Relaxed point defects in SrBa3Si4Ag8S16 (P-42m)

Each is one defect in a periodic cell, named by the atoms that it adds and removes. Nearby atoms may have rearranged, and its site needn't be the most stable one. Unless it was free, the lattice is the bulk crystal's, which may come from another functional.

One S vacancy (Ag16Ba6S31Si8Sr2, charge +2), loosely relaxed in r2SCAN+rVV10:
63
Lattice="6.74 6.74 0 -6.74 6.74 0 0 0 15.7382" pbc="T T T"
Sr -6.723 6.727 0.073
Si 3.713 3.716 0.221
S 2.023 4.531 1.004
S -2.232 8.761 1.005
S 4.602 8.79 1.13
S 2.061 11.339 1.135
Ag 3.305 6.698 1.968
Ag -0.04 10.042 1.97
Ag -0.139 3.298 2.186
Ag -3.452 6.596 2.267
S 1.2 1.208 2.642
S -1.226 5.514 2.591
S 1.198 7.939 2.624
S -1.281 12.194 2.64
Si -0.019 6.722 3.875
Si 6.696 6.702 3.877
Ba 3.326 10.054 3.911
Ba 3.32 3.333 3.957
S 1.214 12.21 5.048
S 1.212 5.472 5.059
S -1.262 7.971 5.053
S 5.473 7.958 5.056
Ag -3.393 6.721 5.755
Ag -0.022 3.345 5.94
Ag 3.335 6.724 5.866
Ag -0.014 10.091 5.981
S -2.158 4.599 6.659
S 4.586 4.594 6.666
S -4.633 8.836 6.709
S 2.1 8.84 6.701
Ba -0.038 6.713 7.87
Si -3.384 10.095 7.882
Si 3.353 10.099 7.874
Ba -0.023 13.447 7.871
S -2.121 2.121 9.06
S -4.613 4.615 9.083
S 2.125 4.627 9.068
S -2.115 8.871 9.08
Ag 3.39 6.734 9.802
Ag -0.013 10.146 9.774
Ag -0.016 3.39 9.903
Ag -3.351 6.726 10
S 1.257 1.262 10.616
S 1.225 7.972 10.66
S -1.254 5.477 10.763
S 5.516 5.537 10.807
Ba 3.378 3.39 11.741
Ba 3.351 10.048 11.819
Si -6.669 6.809 11.898
Si 0.022 6.756 11.882
S 1.305 5.543 13.118
S -1.206 8.033 13.113
S -1.041 1.336 13.213
S -5.405 5.651 13.179
Ag -3.213 6.67 13.294
Ag -0.038 3.532 13.363
Ag 3.468 6.857 13.848
Ag 0.119 10.177 13.789
S -2.018 11.458 14.475
S -2.098 4.642 14.598
S 2.102 8.833 14.584
Si -3.363 3.374 15.734
Sr -0.016 6.732 15.706

One S vacancy (Ag16Ba6S31Si8Sr2), relaxed in r2SCAN+rVV10:
63
Lattice="6.74 6.74 0 -6.74 6.74 0 0 0 15.7382" pbc="T T T"
Sr -0.131 13.337 0.091
S -2.301 8.784 0.94
S 2.055 4.644 1.063
S 2.014 11.302 1.142
S 4.59 8.852 1.182
Ag -0.003 3.343 1.54
Ag -0.158 10.013 1.497
Ag 3.318 6.735 1.942
Ag -3.42 6.682 2.012
S 1.17 1.182 2.602
S 1.141 7.96 2.585
S 5.434 5.448 2.691
S -1.303 5.468 2.667
Ba 3.283 3.338 3.812
Si -0.061 6.736 3.836
Si 6.687 6.72 3.863
Ba 3.298 10.085 3.888
S 1.196 5.512 5.049
S -1.272 8.009 5.043
S -1.252 1.26 5.068
S 1.202 12.243 5.077
Ag -3.406 6.768 5.672
Ag 3.33 6.765 5.667
Ag -0.029 3.392 6.087
Ag -0.015 10.104 6.065
S 4.584 4.647 6.594
S 2.119 2.148 6.701
S -2.173 4.653 6.667
S 2.119 8.874 6.708
Si 3.378 3.433 7.842
Si -3.383 3.402 7.889
Ba 6.735 6.737 7.89
Ba -0.033 6.783 7.864
S 2.158 4.712 9.033
S -2.099 2.159 9.051
S -4.6 4.63 9.133
S -2.101 8.965 9.067
Ag 0.043 3.412 9.567
Ag 0.016 10.157 9.586
Ag 3.379 6.825 10.12
Ag -3.329 6.795 10.255
S 1.309 1.312 10.648
S -1.233 5.53 10.635
S 1.237 8.003 10.735
S 5.53 5.691 10.82
Ba 3.435 3.52 11.777
Ba -3.249 3.329 11.889
Si 0.005 6.719 11.907
Si 0.11 0.155 11.987
S 1.106 5.397 13.132
S -1.246 8.024 13.082
S -5.426 5.576 13.158
S -0.851 1.502 13.32
Ag -3.327 6.791 13.53
Ag 1.27 2.463 14.214
Ag 3.158 6.624 14.163
Ag 0.02 10.134 14.155
S 4.604 4.664 14.538
S 2.151 8.833 14.527
S -2.098 4.619 14.583
Si 3.162 3.319 15.481
Si -3.364 3.393 15.713
Sr -0.132 6.656 15.719

One S vacancy (Ag16Ba6S31Si8Sr2, charge -2), loosely relaxed in r2SCAN+rVV10:
63
Lattice="6.74 6.74 0 -6.74 6.74 0 0 0 15.7382" pbc="T T T"
Si 3.386 10.053 0.004
Sr -0.214 13.244 0.177
S 2.111 4.752 1.042
Ag -3.954 7.239 1
S -2.124 9.067 0.979
S 4.624 8.792 1.211
S 2.131 11.28 1.238
Ag 0.004 3.468 1.506
Ag 0.017 10.057 1.622
Ag 3.356 6.723 2.252
S -1.324 5.568 2.591
S 1.097 1.305 2.743
S 1.207 7.973 2.705
S -1.267 12.2 2.85
Ba 3.301 3.302 3.776
Si -0.072 6.706 3.829
Ba -3.335 3.424 3.885
Si 6.708 6.77 3.973
S -5.484 5.529 5.129
S 1.167 5.469 5.073
S -1.266 7.993 5.058
S 5.467 7.993 5.209
Ag 3.294 6.732 5.533
Ag -3.37 6.783 5.839
Ag -0.018 10.115 5.956
Ag -0.007 3.37 6.186
S 4.587 4.615 6.618
S -2.144 4.66 6.709
S 2.121 8.905 6.665
S -4.605 8.868 6.751
Si -3.392 3.393 7.89
Si 3.395 3.416 7.897
Ba 0 6.825 7.873
Ba -0.022 13.423 7.91
S 2.142 4.695 9.05
S 4.609 8.859 9.033
S -4.598 4.619 9.122
S -2.083 8.978 9.129
Ag 0.019 3.377 9.58
Ag -3.314 6.787 9.924
Ag 0.007 10.288 10.237
Ag 3.267 6.836 10.357
S -1.211 5.509 10.6
S -5.468 7.997 10.592
S 5.4 5.698 10.735
S 1.157 8.038 10.692
Ba -3.143 3.333 11.895
Ba 3.268 3.445 11.898
Si -0.056 6.734 11.922
Si -6.66 6.818 11.913
S 1.275 12.023 12.753
S 1.121 5.511 13.145
S -1.404 7.918 13.065
S -0.789 1.4 13.295
Ag -0.084 10.013 13.353
Ag 3.401 6.847 13.651
Ag -3.71 6.336 14.235
S 4.721 4.844 14.41
Ag 1.658 1.937 14.528
S 2.117 8.835 14.545
S -2.01 4.476 14.6
Si 3.295 3.532 15.399
Sr -0.173 6.759 15.694

One S vacancy (Ag16Ba6S31Si8Sr2, charge -1, atomic moments summing to 0.5 μB), relaxed in r2SCAN+rVV10:
63
Lattice="6.74 6.74 0 -6.74 6.74 0 0 0 15.7382" pbc="T T T"
Sr -0.227 13.249 0.117
Ag -3.892 7.084 0.976
S -2.141 8.953 1.007
S 2.097 4.676 1.051
S 4.582 8.808 1.204
S 2.091 11.328 1.177
Ag -0.046 3.478 1.718
Ag -0.023 10.079 1.749
Ag 3.327 6.715 2.121
S 1.085 1.278 2.642
S -1.344 5.569 2.607
S 1.185 7.969 2.668
S 5.445 5.45 2.796
Ba 3.272 3.292 3.805
Si -0.081 6.718 3.835
Ba -3.366 3.426 3.877
Si 6.692 6.767 3.915
S -5.492 5.543 5.079
S 1.169 5.491 5.069
S -1.278 8.002 5.056
S 5.473 8 5.156
Ag 3.306 6.744 5.512
Ag -3.381 6.779 5.82
Ag -0.01 10.126 5.932
Ag -0.017 3.379 6.22
S 4.589 4.621 6.587
S -2.155 4.663 6.719
S 2.117 8.911 6.658
S 2.125 2.132 6.755
Si 3.405 3.427 7.872
Ba -0.009 6.847 7.872
Si 3.337 10.133 7.894
Ba -0.012 13.402 7.904
S 2.148 4.712 9.024
S 4.623 8.852 9.018
S -2.076 9.002 9.119
S 2.139 11.331 9.163
Ag 0.033 3.374 9.561
Ag -3.302 6.789 9.972
Ag 3.317 6.824 10.048
Ag -0.006 10.251 10.219
S -1.22 5.511 10.59
S -5.434 7.995 10.586
S 5.452 5.709 10.83
S 1.206 8.012 10.754
Ba 3.288 3.495 11.838
Ba -3.133 3.284 11.911
Si -0.046 6.703 11.914
Si -6.6 6.853 11.964
S -5.409 5.408 12.976
S 1.041 5.404 13.146
S -1.357 7.966 13.056
S -0.685 1.476 13.347
Ag 0.01 10.055 13.256
Ag -3.404 6.629 14.032
Ag 3.109 6.633 14.145
Ag 1.564 2.074 14.42
S 4.662 4.751 14.441
S 2.11 8.835 14.534
S -2.033 4.52 14.603
Si 3.293 3.418 15.475
Sr -0.144 6.726 15.728
Si 3.374 10.079 15.729

One S vacancy (Ag16Ba6S31Si8Sr2, charge +1, atomic moments summing to 0.5 μB), loosely relaxed in r2SCAN+rVV10:
63
Lattice="6.74 6.74 0 -6.74 6.74 0 0 0 15.7382" pbc="T T T"
Si -3.367 3.371 0.005
Sr -0.062 6.687 0.016
Sr -0.018 13.441 0.095
S 2.043 4.576 1.028
S -2.198 8.777 1.031
S 4.61 8.819 1.159
S 2.078 11.342 1.16
Ag -0.062 10.042 1.755
Ag -0.027 3.35 1.889
Ag 3.317 6.691 1.872
Ag -3.4 6.698 2.082
S 1.186 7.935 2.61
S -1.273 12.198 2.647
S 1.2 1.206 2.65
S -1.266 5.47 2.672
Ba 3.335 3.348 3.887
Si -0.027 6.718 3.869
Si 6.701 6.702 3.87
Ba 3.328 10.06 3.907
S 1.225 5.487 5.064
S -1.254 7.979 5.061
S 5.483 7.96 5.069
S 1.217 12.215 5.065
Ag -3.39 6.731 5.714
Ag 3.345 6.732 5.828
Ag -0.013 3.352 5.948
Ag -0.008 10.088 6.016
S -2.148 4.601 6.669
S 4.607 4.613 6.663
S 2.114 8.849 6.715
S -4.619 8.857 6.695
Si 3.371 3.373 7.867
Ba -0.031 6.716 7.866
Si 3.366 10.108 7.889
Ba 0.002 13.476 7.874
S -2.115 2.126 9.078
S -4.601 4.626 9.096
S 2.142 4.635 9.07
S -2.113 8.883 9.077
Ag -0.004 10.15 9.719
Ag 3.394 6.742 9.847
Ag 0.008 3.39 9.921
Ag -3.337 6.746 10.082
S 1.281 1.282 10.654
S -1.245 5.477 10.742
S 1.223 7.971 10.663
S 5.548 5.564 10.774
Ba 3.425 3.431 11.81
Ba 3.326 10.032 11.84
Si -6.66 6.816 11.921
Si 0.017 6.752 11.892
S 1.288 5.534 13.119
S -1.208 8.019 13.117
S -1.059 1.331 13.219
S -5.41 5.633 13.185
Ag -3.232 6.69 13.328
Ag -0.024 3.512 13.42
Ag 3.465 6.805 14.069
Ag 0.064 10.182 14.102
S 4.702 4.703 14.55
S -2.118 4.631 14.588
S 2.105 8.828 14.587
Si 3.384 3.393 15.616
